Relaxed structures: Ba4N2HI

In Ba4N2HI, every Ba atom was replaced by Ca or Sr. Each began in the structure of Ba4N2HI, and the atoms and the lattice relaxed within its symmetry.

Ba4N2HI (R-3m), relaxed in PBE0+SOC (our DFT code):
{"group": "R-3m", "cell": {"a": 4.104, "c": 45.669}, "sites": [["Ba", "6c", 0, 0, 0.1063], ["Ba", "6c", 0, 0, 0.3757], ["H", "3a", 0, 0, 0], ["I", "3b", 0, 0, 0.5], ["N", "6c", 0, 0, 0.2589]]}

Ba4N2HI (R-3m), relaxed in optB88-vdW (CP2K):
{"group": "R-3m", "cell": {"a": 4.159, "c": 45.742}, "sites": [["Ba", "6c", 0, 0, 0.1068], ["Ba", "6c", 0, 0, 0.3746], ["H", "3a", 0, 0, 0], ["I", "3b", 0, 0, 0.5], ["N", "6c", 0, 0, 0.259]]}

Ca4N2HI (R-3m), relaxed in PBEsol (our DFT code):
{"group": "R-3m", "cell": {"a": 3.659, "c": 38.818}, "sites": [["Ca", "6c", 0, 0, 0.1038], ["Ca", "6c", 0, 0, 0.3749], ["H", "3a", 0, 0, 0], ["I", "3b", 0, 0, 0.5], ["N", "6c", 0, 0, 0.2607]]}

Ca4N2HI (R-3m), relaxed in HSE06 (our DFT code):
{"group": "R-3m", "cell": {"a": 3.693, "c": 39.339}, "sites": [["Ca", "6c", 0, 0, 0.1036], ["Ca", "6c", 0, 0, 0.3754], ["H", "3a", 0, 0, 0], ["I", "3b", 0, 0, 0.5], ["N", "6c", 0, 0, 0.2605]]}

Ca4N2HI (R-3m), relaxed in PBE0+SOC (our DFT code):
{"group": "R-3m", "cell": {"a": 3.693, "c": 39.352}, "sites": [["Ca", "6c", 0, 0, 0.1035], ["Ca", "6c", 0, 0, 0.3755], ["H", "3a", 0, 0, 0], ["I", "3b", 0, 0, 0.5], ["N", "6c", 0, 0, 0.2605]]}

Ca4N2HI (R-3m), relaxed in optB88-vdW (CP2K):
{"group": "R-3m", "cell": {"a": 3.716, "c": 38.983}, "sites": [["Ca", "6c", 0, 0, 0.104], ["Ca", "6c", 0, 0, 0.3747], ["H", "3a", 0, 0, 0], ["I", "3b", 0, 0, 0.5], ["N", "6c", 0, 0, 0.2606]]}

Sr4N2HI (R-3m), relaxed in PBEsol (our DFT code):
{"group": "R-3m", "cell": {"a": 3.873, "c": 41.688}, "sites": [["H", "3a", 0, 0, 0], ["I", "3b", 0, 0, 0.5], ["N", "6c", 0, 0, 0.2598], ["Sr", "6c", 0, 0, 0.1053], ["Sr", "6c", 0, 0, 0.3749]]}

Sr4N2HI (R-3m), relaxed in HSE06 (our DFT code):
{"group": "R-3m", "cell": {"a": 3.91, "c": 42.228}, "sites": [["H", "3a", 0, 0, 0], ["I", "3b", 0, 0, 0.5], ["N", "6c", 0, 0, 0.2597], ["Sr", "6c", 0, 0, 0.1051], ["Sr", "6c", 0, 0, 0.3755]]}

Sr4N2HI (R-3m), relaxed in PBE0+SOC (our DFT code):
{"group": "R-3m", "cell": {"a": 3.91, "c": 42.225}, "sites": [["H", "3a", 0, 0, 0], ["I", "3b", 0, 0, 0.5], ["N", "6c", 0, 0, 0.2597], ["Sr", "6c", 0, 0, 0.1051], ["Sr", "6c", 0, 0, 0.3755]]}

Sr4N2HI (R-3m), relaxed in optB88-vdW (CP2K):
{"group": "R-3m", "cell": {"a": 3.941, "c": 42.047}, "sites": [["H", "3a", 0, 0, 0], ["I", "3b", 0, 0, 0.5], ["N", "6c", 0, 0, 0.2597], ["Sr", "6c", 0, 0, 0.1055], ["Sr", "6c", 0, 0, 0.3748]]}

Sr4N2HI (R-3m), held on the lattice of Ba4N2HI, relaxed in r2SCAN (our DFT code):
{"group": "R-3m", "cell": {"a": 4.116, "c": 45.649}, "sites": [["H", "3a", 0, 0, 0], ["I", "3b", 0, 0, 0.5], ["N", "6c", 0, 0, 0.2574], ["Sr", "6c", 0, 0, 0.1056], ["Sr", "6c", 0, 0, 0.3796]]}

Sr4N2HI (R-3m), held on the lattice of Ba4N2HI, relaxed in PBEsol (our DFT code):
{"group": "R-3m", "cell": {"a": 4.049, "c": 45.086}, "sites": [["H", "3a", 0, 0, 0], ["I", "3b", 0, 0, 0.5], ["N", "6c", 0, 0, 0.2576], ["Sr", "6c", 0, 0, 0.1057], ["Sr", "6c", 0, 0, 0.3792]]}

Sr4N2HI (R-3m), held on the lattice of Ba4N2HI, relaxed in HSE06 (our DFT code):
{"group": "R-3m", "cell": {"a": 4.103, "c": 45.683}, "sites": [["H", "3a", 0, 0, 0], ["I", "3b", 0, 0, 0.5], ["N", "6c", 0, 0, 0.2575], ["Sr", "6c", 0, 0, 0.1054], ["Sr", "6c", 0, 0, 0.3797]]}

Sr4N2HI (R-3m), held on the lattice of Ba4N2HI, relaxed in PBE0+SOC (our DFT code):
{"group": "R-3m", "cell": {"a": 4.104, "c": 45.67}, "sites": [["H", "3a", 0, 0, 0], ["I", "3b", 0, 0, 0.5], ["N", "6c", 0, 0, 0.2575], ["Sr", "6c", 0, 0, 0.1053], ["Sr", "6c", 0, 0, 0.3797]]}

Sr4N2HI (R-3m), held on the lattice of Ba4N2HI, relaxed in optB88-vdW (CP2K):
{"group": "R-3m", "cell": {"a": 4.158, "c": 45.745}, "sites": [["H", "3a", 0, 0, 0], ["I", "3b", 0, 0, 0.5], ["N", "6c", 0, 0, 0.2569], ["Sr", "6c", 0, 0, 0.1062], ["Sr", "6c", 0, 0, 0.3796]]}
